Relaxed structures from a DFT study of interstitial H in amorphous In-Ga-Zn oxide (In:Ga:Zn = 3:1:2)

They can include metastable forms and reference structures, such as a clean host or a free molecule. Learned potentials proposed many of the starting structures, and made any amorphous part.

A periodic cell (Ga12HIn36O96Zn24, charge -1), relaxed in HSE06:
169
Lattice="12.8724 0 0 0 12.8724 0 0 0 12.8724" pbc="T T T"
O 8.232 9.354 0.032
O 4.74 2.155 0.233
O 0.7 3.049 0.161
In 2.522 11.953 0.237
O 8.951 5.134 0.364
In 11.577 11.995 0.39
In 1.644 7.614 0.453
O 3.867 10.51 0.53
Zn 8.138 11.307 0.467
Zn 2.372 2.052 0.62
Ga 11.825 2.631 0.953
O 11.899 4.885 1.03
Ga 7.141 5.272 1.065
In 5.837 0.711 1.216
Zn 8.472 2.441 1.264
O 7.38 7.063 1.254
Ga 11.825 8.774 1.327
O 12.116 0.779 1.427
Ga 0.905 4.51 1.54
Ga 4.824 7.4 1.458
In 4.726 3.808 1.603
O 10.294 7.767 1.584
O 2.677 3.632 1.832
O 3.056 7.404 1.846
O 2.338 0.493 1.928
O 7.029 3.676 1.945
O 11.567 10.498 1.918
O 10.172 2.982 2.013
Zn 10.236 5.099 2.014
In 7.426 9.001 2.001
O 5.351 5.744 2.19
O 0.493 8.282 2.209
O 7.451 11.024 2.174
O 7.564 1.049 2.332
Zn 4.497 10.551 2.304
O 5.435 8.779 2.551
O 12.698 2.938 2.74
O 5.095 12.375 2.767
O 4.988 2.265 3.064
In 0.5 0.907 3.194
O 1.229 5.39 3.182
H 8.729 5.372 3.306
In 3.64 0.792 3.612
In 2.027 8.101 3.555
Ga 10.92 2.71 3.693
O 11.044 5.926 3.681
In 9.96 7.615 3.74
O 3.251 9.918 3.668
In 6.949 2.614 3.785
In 7.181 12.341 3.77
O 8.143 8.57 3.867
Zn 2.442 3.91 3.963
O 0.823 11.869 4.025
Zn 5.635 5.743 4.148
In 12.187 10.418 4.132
O 11.612 1.173 4.515
O 9.068 2.723 4.5
O 2.151 1.963 4.598
O 8.995 11.721 4.572
O 4.058 4.688 4.75
In 12.747 5.414 4.749
In 4.984 8.908 4.68
O 10.532 9.328 4.681
O 3.408 7.394 4.873
Ga 8.489 10.02 4.944
O 6.462 10.608 4.902
O 0.825 9.139 5.049
O 6.804 4.311 5.055
In 9.01 4.775 5.12
O 11.375 3.834 5.171
O 7.072 1.088 5.264
O 6.082 7.247 5.254
In 2.273 10.87 5.274
Zn 10.428 12.678 5.28
O 3.607 12.613 5.478
O 9.281 6.76 5.776
O 1.649 4.933 5.892
Ga 3.197 5.966 5.994
O 11.648 11.372 6.035
Zn 5.199 3.859 6.132
Zn 5.24 11.572 6.145
Ga 8.386 2.061 6.262
O 4.051 10.001 6.285
In 11.63 2.251 6.475
O 12.602 6.609 6.551
In 7.541 7.508 6.64
O 9.914 1.087 6.721
In 2.876 1.43 6.65
O 8.443 9.574 6.783
O 4.806 2.181 6.899
Zn 10.781 7.111 6.905
O 8.954 3.832 7.034
In 0.637 8.537 7.132
Zn 10.293 10.322 7.131
O 4.426 5.338 7.327
O 1.458 10.674 7.268
O 0.306 1.054 7.366
O 2.478 7.411 7.479
Zn 4.082 8.657 7.615
Zn 0.865 5.296 7.65
O 11.403 8.847 7.679
O 12.423 3.74 7.837
In 12.664 11.892 7.84
O 6.067 8.396 7.936
O 6.068 11.888 7.853
O 7.608 2.01 8.04
O 2.36 2.971 7.996
O 7.389 5.897 8.134
In 5.794 1.038 8.293
O 3.251 0.339 8.519
Ga 0.728 2.446 8.546
Ga 7.649 3.935 8.508
Zn 5.607 6.497 8.544
In 7.079 10.218 8.54
O 10.684 11.797 8.486
Zn 9.45 0.792 8.627
O 10.327 6.411 8.688
In 2.826 11.229 8.965
In 3.746 4.321 9.059
In 10.818 4.369 9.102
O 10.659 2.217 9.269
O 5.944 3.807 9.448
O 1.786 5.314 9.417
O 3.462 9.267 9.354
O 0.434 8.228 9.457
Zn 8.603 6.343 9.738
In 2.395 7.351 9.693
In 11.081 8.187 9.685
O 8.752 9.648 9.675
O 0.853 11.472 9.705
O 8.447 12.7 9.931
O 8.85 4.336 9.961
O 4.338 6.345 9.986
O 5.383 1.089 10.339
O 0.469 2.117 10.304
Zn 3.362 1.246 10.371
In 9.98 11.331 10.422
O 6.044 10.217 10.515
O 12.177 4.694 10.669
Ga 11.507 1.822 10.826
O 3.304 3.246 10.796
O 11.315 9.854 10.893
O 3.621 11.538 10.948
Zn 0.746 0.016 11.036
Zn 5.545 12.084 11.017
O 7.482 7.126 11.068
Zn 7.485 9.102 11.136
In 0.499 9.735 11.055
O 11.697 0.048 11.214
In 1.293 4.028 11.193
O 10.344 6.967 11.288
In 5.778 2.966 11.4
Zn 5.65 6.421 11.467
In 4.196 9.526 11.486
Zn 8.194 0.609 11.63
O 2.252 8.553 11.571
Zn 9.168 3.772 11.814
O 2.282 0.786 11.954
O 7.782 2.382 12.23
In 11.978 6.044 12.21
O 10.737 2.632 12.254
O 9.609 12.083 12.468
O 6.675 12.492 12.548
O 5.872 4.787 12.561
O 4.976 7.874 12.561
O 12.568 8.116 12.588
O 0.643 11.228 12.574
O 1.29 5.636 12.721
In 8.972 7.329 12.775

A periodic cell (Ga12HIn36O96Zn24, charge -1), relaxed in r2SCAN:
169
Lattice="12.8724 0 0 0 12.8724 0 0 0 12.8724" pbc="T T T"
O 0.664 3.038 0.114
O 8.299 9.397 0.051
O 8.874 5.131 0.21
O 4.572 2.228 0.251
In 1.685 7.562 0.425
In 11.538 11.877 0.426
In 2.432 11.956 0.407
O 3.899 10.579 0.53
Zn 8.067 11.371 0.468
Zn 2.35 2.076 0.647
Ga 11.866 2.418 0.896
O 11.898 5.124 1.097
Ga 7.152 5.312 1.119
In 5.739 0.814 1.248
Zn 8.463 2.406 1.205
O 7.436 7.107 1.293
Ga 11.87 8.678 1.337
Ga 4.936 7.476 1.416
O 12.169 0.644 1.469
O 10.342 7.668 1.545
In 4.615 3.946 1.607
Ga 0.802 4.502 1.573
Zn 10.13 4.908 1.741
O 3.158 7.338 1.779
O 10.204 2.86 1.889
O 2.573 3.701 1.923
O 2.351 0.544 1.994
O 7.141 3.721 1.971
In 7.543 9.049 2.04
O 11.462 10.364 2.005
O 0.668 8.523 2.134
O 7.252 11.064 2.122
O 5.396 5.812 2.222
O 7.555 1.077 2.297
Zn 4.613 10.607 2.29
O 12.694 2.964 2.615
O 5.531 8.806 2.571
O 5.05 12.456 2.832
O 5.047 2.331 2.908
O 1.148 5.611 3.146
In 0.517 0.875 3.299
O 9.185 5.459 3.304
In 2.143 8.003 3.499
Ga 10.965 2.821 3.599
In 9.853 7.36 3.628
O 3.338 9.891 3.645
In 3.674 0.962 3.719
In 7.155 12.413 3.713
In 6.972 2.678 3.757
O 8.568 8.924 3.832
In 12.336 10.039 4.049
O 0.774 11.742 4.02
Zn 2.345 3.952 4.073
Zn 5.277 6.044 4.144
O 11.698 7.821 4.346
O 11.602 1.306 4.546
O 1.975 1.977 4.524
O 9.149 2.678 4.473
O 8.957 11.737 4.57
In 5.011 8.967 4.699
O 4.145 4.621 4.752
In 12.757 5.863 4.766
O 3.636 7.264 4.77
O 11.377 4.201 4.881
O 6.387 10.671 4.922
O 6.323 7.35 5.086
O 1.08 9.015 5.102
Ga 8.19 10.181 5.085
O 6.926 1.052 5.224
In 2.302 10.857 5.238
Zn 10.496 12.662 5.186
H 4.363 2.128 5.33
In 9.152 4.703 5.277
O 3.571 12.584 5.522
O 7.109 3.818 5.58
O 1.687 5.04 5.771
O 9.318 6.769 5.775
O 11.48 11.066 5.801
Zn 5.219 3.734 6.141
Ga 3.231 6.016 6.102
Ga 8.24 2.054 6.162
Zn 5.177 11.648 6.204
O 4.086 9.995 6.344
In 11.312 2.454 6.445
O 9.741 0.992 6.621
In 3.104 1.523 6.665
In 7.579 7.432 6.695
O 12.672 6.564 6.779
O 8.412 9.566 6.817
Zn 10.839 7.165 6.867
O 9.638 3.796 7.117
In 0.705 8.506 7.196
Zn 10.209 10.315 7.168
O 1.425 10.657 7.234
O 12.847 0.974 7.286
O 4.497 5.332 7.321
O 2.607 7.399 7.431
Zn 0.938 5.093 7.617
O 11.429 8.903 7.65
O 4.795 2.53 7.651
Zn 4.185 8.637 7.671
In 12.613 11.819 7.735
O 2.175 2.971 7.835
O 12.425 3.692 7.759
O 6.16 11.925 7.827
O 7.647 2.197 8
O 6.133 8.332 7.987
O 7.423 5.784 8.102
In 5.955 1.02 8.449
Ga 0.608 2.267 8.417
O 10.649 11.775 8.424
O 3.221 0.342 8.518
Zn 9.504 0.753 8.539
Zn 5.642 6.396 8.627
O 10.264 6.503 8.642
In 7.086 10.219 8.601
Ga 7.575 3.953 8.679
In 3.799 4.096 8.94
In 10.781 4.383 8.945
In 2.792 11.219 8.923
O 10.632 2.178 9.244
O 3.461 9.261 9.345
O 1.879 5.237 9.353
O 0.473 8.198 9.44
O 5.993 4.012 9.686
In 2.438 7.279 9.694
In 11.049 8.233 9.657
O 8.788 9.655 9.708
O 0.815 11.434 9.687
Zn 8.66 6.367 9.79
O 8.421 12.732 9.871
O 8.882 4.362 9.972
O 4.355 6.375 10.028
O 0.475 2.037 10.226
Zn 3.34 1.136 10.408
O 5.405 1.096 10.437
In 10.001 11.377 10.439
O 6.07 10.257 10.536
O 12.165 4.664 10.564
O 3.307 3.151 10.746
Ga 11.51 1.782 10.767
O 11.324 9.869 10.912
O 3.609 11.564 10.891
Zn 0.739 12.84 11.031
In 1.29 3.968 11.098
O 7.48 7.148 11.056
In 0.519 9.704 11.057
Zn 5.487 12.088 11.111
O 11.675 0 11.214
O 10.347 6.969 11.243
Zn 7.481 9.119 11.191
In 5.67 3.014 11.486
Zn 5.658 6.423 11.471
In 4.181 9.558 11.475
Zn 8.097 0.637 11.562
O 2.287 8.533 11.563
Zn 9.183 3.706 11.763
O 2.233 0.738 12.008
In 12.012 6.023 12.116
O 7.735 2.396 12.212
O 10.771 2.599 12.216
O 5.102 7.969 12.537
O 9.571 12.097 12.485
O 1.297 5.6 12.636
O 12.597 8.086 12.569
O 0.609 11.166 12.627
O 6.628 12.565 12.586
O 5.79 4.844 12.672
In 9.001 7.336 12.754

A periodic cell (Ga12HIn36O96Zn24, charge -1), relaxed in HSE06:
169
Lattice="12.8724 0 0 0 12.8724 0 0 0 12.8724" pbc="T T T"
O 0.64 3.03 0.1
O 8.271 9.377 0.062
O 4.62 2.22 0.245
O 8.871 5.131 0.209
In 1.682 7.528 0.415
In 11.545 11.863 0.442
In 2.428 11.954 0.395
O 3.89 10.588 0.534
Zn 8.06 11.348 0.469
Zn 2.329 2.063 0.639
Ga 11.853 2.394 0.894
O 11.905 5.134 1.098
Ga 7.148 5.311 1.111
In 5.756 0.814 1.249
Zn 8.456 2.425 1.222
O 7.444 7.097 1.304
Ga 4.921 7.476 1.417
Ga 11.884 8.654 1.354
O 12.155 0.627 1.477
O 10.337 7.68 1.548
In 4.618 3.935 1.591
Ga 0.79 4.46 1.57
Zn 10.133 4.91 1.734
O 3.147 7.361 1.78
O 10.208 2.864 1.891
O 2.588 3.686 1.854
O 2.345 0.523 1.984
O 7.152 3.74 1.997
In 7.527 9.037 2.045
O 11.512 10.346 2.028
O 0.679 8.439 2.122
O 7.241 11.052 2.131
O 5.375 5.808 2.206
O 7.551 1.083 2.3
Zn 4.638 10.626 2.281
O 12.688 2.933 2.596
O 5.522 8.8 2.576
O 5.059 12.482 2.828
O 5.047 2.347 2.915
O 1.141 5.497 3.158
In 0.516 0.871 3.297
O 9.23 5.475 3.317
In 2.18 8.101 3.485
Ga 10.971 2.818 3.596
In 9.86 7.375 3.63
In 3.669 0.974 3.704
O 3.355 9.936 3.656
In 7.167 12.419 3.709
In 6.967 2.678 3.764
O 8.555 8.914 3.829
O 0.767 11.753 4.042
Zn 2.328 3.96 4.074
Zn 5.253 6.065 4.124
In 12.324 10.062 4.079
O 11.706 7.816 4.33
O 11.602 1.309 4.547
O 1.976 1.977 4.481
O 9.155 2.692 4.47
O 8.957 11.729 4.553
In 5.013 8.984 4.705
O 4.134 4.648 4.774
In 12.768 5.864 4.752
O 3.618 7.293 4.766
O 11.396 4.197 4.869
O 6.389 10.682 4.918
O 6.296 7.362 5.102
O 1.08 9.048 5.089
Ga 8.187 10.181 5.077
O 6.954 1.061 5.213
Zn 10.483 12.666 5.199
H 4.342 2.135 5.337
In 9.172 4.706 5.266
In 2.299 10.885 5.251
O 3.569 12.601 5.515
O 7.115 3.823 5.571
O 1.685 5.059 5.785
O 9.304 6.767 5.786
O 11.463 11.059 5.809
Ga 3.232 6.021 6.091
Ga 8.254 2.083 6.161
Zn 5.226 3.752 6.152
Zn 5.181 11.66 6.202
O 4.085 10.011 6.334
In 11.321 2.462 6.427
O 9.743 1.009 6.622
In 3.134 1.513 6.683
In 7.567 7.439 6.688
O 12.673 6.578 6.754
O 8.405 9.565 6.805
Zn 10.835 7.152 6.872
O 9.668 3.792 7.09
In 0.71 8.505 7.179
Zn 10.207 10.29 7.199
O 1.411 10.658 7.238
O 12.82 0.966 7.299
O 4.478 5.332 7.337
O 2.602 7.413 7.427
Zn 0.927 5.101 7.614
O 4.805 2.519 7.663
Zn 4.165 8.665 7.671
O 11.441 8.883 7.657
In 12.611 11.817 7.741
O 2.179 2.946 7.828
O 12.428 3.684 7.754
O 6.156 11.947 7.837
O 7.645 2.239 7.991
O 6.122 8.346 7.97
O 7.419 5.802 8.112
Ga 0.606 2.259 8.409
O 10.661 11.765 8.432
O 3.17 0.329 8.523
Zn 9.553 0.745 8.539
In 5.998 1.04 8.46
Zn 5.628 6.408 8.617
In 7.048 10.223 8.601
Ga 7.555 3.977 8.697
O 10.296 6.481 8.656
In 3.783 4.085 8.934
In 10.783 4.36 8.94
In 2.768 11.221 8.949
O 10.641 2.188 9.26
O 1.886 5.239 9.347
O 3.44 9.273 9.348
O 0.492 8.187 9.44
O 5.979 4.008 9.699
In 2.447 7.278 9.685
In 11.141 8.166 9.657
O 8.731 9.711 9.707
O 0.803 11.416 9.696
Zn 8.684 6.367 9.805
O 8.465 12.761 9.887
O 8.885 4.362 9.962
O 4.36 6.407 10.031
O 0.472 2.039 10.217
Zn 3.336 1.149 10.396
O 5.409 1.094 10.427
In 9.999 11.355 10.438
O 6.038 10.246 10.541
O 12.164 4.674 10.559
O 3.287 3.156 10.735
Ga 11.52 1.78 10.774
O 11.331 9.841 10.852
O 3.599 11.554 10.903
Zn 0.728 12.831 11.034
In 1.279 3.97 11.088
O 7.493 7.148 11.066
In 0.515 9.696 11.069
Zn 5.478 12.085 11.116
O 11.671 0.003 11.228
Zn 7.47 9.12 11.186
O 10.354 6.97 11.257
In 5.691 3.005 11.488
Zn 5.66 6.429 11.479
In 4.164 9.555 11.484
Zn 8.113 0.629 11.58
O 2.278 8.526 11.566
Zn 9.184 3.707 11.758
O 2.232 0.728 12.002
In 12.012 6.011 12.122
O 7.742 2.396 12.218
O 10.768 2.592 12.216
O 5.089 7.97 12.543
O 9.595 12.035 12.498
O 1.288 5.591 12.611
O 12.595 8.079 12.571
O 0.604 11.16 12.629
O 6.636 12.562 12.588
O 5.796 4.834 12.671
In 9 7.337 12.762

A periodic cell (Ga12HIn36O96Zn24, charge -1), relaxed in r2SCAN:
169
Lattice="12.8724 0 0 0 12.8724 0 0 0 12.8724" pbc="T T T"
O 8.359 9.418 0.045
O 0.779 3.08 0.191
In 2.544 11.971 0.248
O 4.639 2.131 0.253
In 1.78 7.653 0.422
In 11.579 12.043 0.356
O 8.986 5.228 0.513
O 3.919 10.539 0.531
Zn 8.151 11.381 0.461
Zn 2.468 2.085 0.629
Ga 11.874 2.712 0.975
O 12.006 4.943 1.031
In 5.858 0.79 1.246
O 7.252 7.213 1.159
Ga 11.887 8.78 1.216
Zn 8.541 2.485 1.273
O 12.126 0.834 1.419
In 4.787 3.918 1.526
Ga 1.014 4.599 1.518
Ga 5.014 7.445 1.463
O 10.415 7.669 1.588
Ga 7.379 5.446 1.665
O 3.207 7.347 1.817
O 11.494 10.487 1.772
O 2.355 0.519 1.944
O 2.718 3.719 1.912
O 7.057 3.671 1.932
O 10.216 3.093 2.028
Zn 10.402 5.37 2.007
O 0.613 8.408 2.107
In 7.603 9.072 2.062
O 7.529 11.092 2.193
O 7.625 1.106 2.34
O 5.48 5.791 2.33
Zn 4.546 10.567 2.31
O 5.569 8.852 2.574
O 12.752 2.988 2.782
O 5.144 12.392 2.794
O 5.018 2.307 3.03
In 0.514 0.892 3.186
O 1.251 5.593 3.175
O 8.308 5.79 3.333
In 2.059 7.896 3.518
In 3.679 0.822 3.617
H 8.113 6.697 3.633
O 3.271 9.846 3.621
Ga 10.966 2.746 3.683
In 6.957 2.705 3.814
O 10.922 5.928 3.836
In 7.239 12.428 3.762
In 10.498 7.989 3.855
O 8.507 8.707 3.897
Zn 2.513 3.907 3.977
O 0.776 11.798 4.003
In 12.235 10.234 4.053
Zn 5.657 5.744 4.305
O 11.599 1.155 4.493
O 9.103 2.861 4.518
O 2.151 1.962 4.597
In 4.951 8.884 4.66
O 8.985 11.633 4.659
O 4.111 4.637 4.821
In 12.774 5.399 4.754
O 3.513 7.301 4.859
O 6.374 10.652 4.888
O 0.921 9.009 5.05
Ga 8.14 10.077 5.072
O 7.14 1.131 5.249
O 11.439 3.822 5.194
O 6.882 4.302 5.244
In 9.198 4.875 5.201
O 6.276 7.35 5.168
In 2.273 10.805 5.212
Zn 10.47 12.615 5.24
O 3.58 12.58 5.461
O 9.339 6.873 5.83
O 1.677 4.897 5.872
O 11.574 11.182 5.966
Ga 3.221 5.94 6.056
Ga 8.447 2.127 6.241
Zn 5.252 3.823 6.224
Zn 5.165 11.595 6.185
O 4.051 9.974 6.291
In 11.653 2.214 6.48
In 2.852 1.406 6.646
O 12.632 6.565 6.592
O 9.921 1.055 6.682
In 7.576 7.467 6.74
O 8.409 9.591 6.843
O 4.812 2.116 6.864
Zn 10.831 7.077 6.972
In 0.671 8.507 7.15
O 9.172 3.896 7.163
Zn 10.214 10.342 7.211
O 1.463 10.646 7.229
O 0.346 1.003 7.346
O 4.488 5.344 7.362
O 2.537 7.368 7.464
Zn 4.129 8.614 7.608
Zn 0.883 5.227 7.659
O 11.386 8.865 7.658
O 12.449 3.693 7.84
In 12.66 11.829 7.787
O 6.087 11.901 7.833
O 7.639 2.075 7.987
O 2.363 2.972 7.989
O 6.089 8.38 7.989
O 7.406 5.877 8.195
In 5.83 1.062 8.308
O 3.26 0.336 8.515
Ga 7.68 3.949 8.55
O 10.679 11.819 8.465
Zn 9.444 0.786 8.595
Ga 0.746 2.398 8.558
In 7.079 10.243 8.6
O 10.326 6.422 8.725
Zn 5.641 6.497 8.659
In 2.842 11.216 8.932
In 10.77 4.332 9.035
In 3.768 4.312 9.072
O 10.65 2.181 9.267
O 3.511 9.264 9.327
O 5.949 3.773 9.423
O 1.802 5.303 9.41
O 0.453 8.238 9.418
In 2.423 7.342 9.698
In 11.033 8.244 9.694
O 8.807 9.638 9.69
O 0.858 11.479 9.672
Zn 8.643 6.348 9.811
O 8.4 12.71 9.891
O 8.846 4.344 10.042
O 4.343 6.331 10.04
O 0.468 2.097 10.318
O 5.399 1.098 10.352
Zn 3.367 1.2 10.373
In 9.988 11.386 10.44
O 12.18 4.666 10.63
O 6.106 10.261 10.553
Ga 11.489 1.857 10.849
O 3.316 3.203 10.785
O 11.329 9.9 10.912
O 3.642 11.558 10.923
Zn 0.757 0.022 11.016
In 0.523 9.752 11.034
O 7.475 7.148 11.082
Zn 5.549 12.119 11.059
O 11.694 0.063 11.191
In 1.314 4.008 11.181
Zn 7.525 9.123 11.187
O 10.347 6.976 11.294
In 5.715 2.996 11.419
O 2.297 8.596 11.529
In 4.239 9.551 11.474
Zn 8.17 0.676 11.589
Zn 5.664 6.386 11.565
Zn 9.14 3.856 11.924
O 2.278 0.798 11.955
In 12.042 6.058 12.145
O 7.774 2.421 12.257
O 10.755 2.702 12.283
O 9.581 12.197 12.438
O 4.996 7.915 12.546
O 12.648 8.108 12.505
O 5.667 4.749 12.579
O 0.667 11.257 12.55
O 6.68 12.541 12.568
O 1.38 5.666 12.682
In 8.975 7.338 12.784

A periodic cell (Ga12HIn36O96Zn24, charge -1), relaxed in HSE06:
169
Lattice="12.8724 0 0 0 12.8724 0 0 0 12.8724" pbc="T T T"
O 8.343 9.4 0.051
O 4.673 2.119 0.244
O 0.776 3.076 0.186
In 2.531 11.974 0.248
In 1.784 7.629 0.416
In 11.578 12.03 0.352
O 8.988 5.234 0.524
O 3.912 10.563 0.531
Zn 8.146 11.363 0.453
Zn 2.468 2.078 0.628
Ga 11.88 2.688 0.98
O 12.018 4.943 1.043
In 5.867 0.781 1.243
O 7.262 7.216 1.169
Ga 11.908 8.777 1.218
Zn 8.538 2.494 1.285
O 12.122 0.809 1.413
In 4.805 3.908 1.509
Ga 1.021 4.576 1.512
Ga 5.009 7.446 1.465
O 10.429 7.672 1.58
Ga 7.388 5.455 1.68
O 3.204 7.369 1.819
O 11.523 10.48 1.756
O 2.742 3.708 1.878
O 7.062 3.683 1.944
O 2.346 0.508 1.951
O 10.227 3.086 2.028
Zn 10.414 5.36 2.014
O 0.62 8.348 2.099
In 7.591 9.073 2.065
O 7.528 11.088 2.193
O 7.617 1.107 2.338
O 5.478 5.788 2.313
Zn 4.551 10.579 2.307
O 5.564 8.854 2.575
O 12.752 2.941 2.77
O 5.146 12.41 2.791
O 5.021 2.313 3.029
In 0.498 0.866 3.18
O 1.249 5.516 3.182
O 8.297 5.808 3.348
In 2.082 7.96 3.51
In 3.679 0.836 3.607
H 8.121 6.718 3.636
O 3.274 9.868 3.628
Ga 10.972 2.741 3.682
In 6.954 2.7 3.811
O 10.92 5.945 3.847
In 10.503 7.997 3.819
In 7.251 12.43 3.754
O 8.517 8.713 3.885
Zn 2.507 3.915 3.961
O 0.759 11.792 4.019
In 12.221 10.23 4.095
Zn 5.656 5.742 4.295
O 11.593 1.15 4.493
O 9.109 2.886 4.51
O 2.175 1.964 4.606
In 4.949 8.891 4.659
O 8.982 11.634 4.65
O 4.097 4.656 4.822
In 12.774 5.408 4.754
O 3.496 7.323 4.861
O 6.379 10.657 4.878
O 0.929 9.027 5.049
Ga 8.144 10.08 5.066
O 7.168 1.141 5.236
O 11.464 3.817 5.179
O 6.859 4.291 5.224
In 9.17 4.885 5.195
O 6.26 7.359 5.17
In 2.271 10.822 5.219
Zn 10.456 12.619 5.268
O 3.578 12.589 5.449
O 1.669 4.921 5.883
O 9.318 6.859 5.851
Ga 3.213 5.949 6.047
O 11.557 11.176 5.982
Ga 8.455 2.154 6.242
Zn 5.226 3.82 6.216
Zn 5.167 11.6 6.174
O 4.05 9.982 6.273
In 11.667 2.222 6.462
In 2.877 1.408 6.647
O 12.627 6.579 6.577
O 9.932 1.088 6.687
In 7.561 7.479 6.733
O 8.397 9.586 6.832
O 4.826 2.104 6.883
Zn 10.821 7.069 6.974
O 9.128 3.897 7.132
In 0.672 8.505 7.138
Zn 10.208 10.316 7.25
O 1.448 10.647 7.228
O 0.307 1 7.355
O 4.467 5.34 7.365
O 2.526 7.383 7.467
Zn 4.107 8.641 7.607
Zn 0.878 5.228 7.659
O 11.397 8.846 7.675
O 12.44 3.69 7.846
In 12.653 11.827 7.788
O 6.079 11.906 7.834
O 7.645 2.081 7.991
O 2.359 2.964 7.981
O 6.072 8.384 7.977
O 7.413 5.896 8.196
In 5.865 1.063 8.31
O 3.203 0.327 8.513
Ga 0.744 2.391 8.55
Ga 7.688 3.959 8.549
O 10.685 11.816 8.471
Zn 9.466 0.806 8.602
Zn 5.635 6.488 8.64
In 7.036 10.238 8.601
O 10.358 6.403 8.741
In 2.816 11.219 8.95
In 3.758 4.32 9.076
In 10.8 4.331 9.079
O 10.652 2.203 9.299
O 3.489 9.277 9.329
O 5.957 3.784 9.428
O 1.807 5.311 9.412
O 0.47 8.23 9.425
In 2.433 7.345 9.691
In 11.128 8.178 9.704
O 8.746 9.688 9.683
O 0.842 11.465 9.674
Zn 8.651 6.349 9.808
O 8.432 12.735 9.902
O 8.861 4.35 10.033
O 4.343 6.338 10.032
O 5.394 1.101 10.334
O 0.469 2.105 10.311
Zn 3.362 1.212 10.361
In 9.974 11.361 10.426
O 12.203 4.691 10.647
O 6.073 10.25 10.56
O 3.299 3.209 10.771
Ga 11.503 1.85 10.861
O 11.333 9.878 10.858
O 3.63 11.552 10.925
Zn 0.755 0.013 11.018
In 0.522 9.749 11.04
O 7.49 7.145 11.093
Zn 5.537 12.119 11.064
O 11.7 0.065 11.208
In 1.314 4.009 11.181
Zn 7.511 9.121 11.185
O 10.366 6.972 11.313
In 5.733 2.989 11.411
O 2.294 8.586 11.534
In 4.222 9.555 11.486
Zn 8.191 0.667 11.606
Zn 5.662 6.386 11.569
Zn 9.146 3.857 11.923
O 2.281 0.79 11.955
In 12.047 6.054 12.177
O 7.787 2.424 12.257
O 10.772 2.708 12.285
O 9.593 12.155 12.43
O 12.656 8.104 12.503
O 0.67 11.25 12.543
O 5.651 4.731 12.561
O 4.99 7.917 12.55
O 6.683 12.541 12.566
O 1.38 5.656 12.689
In 8.976 7.337 12.786
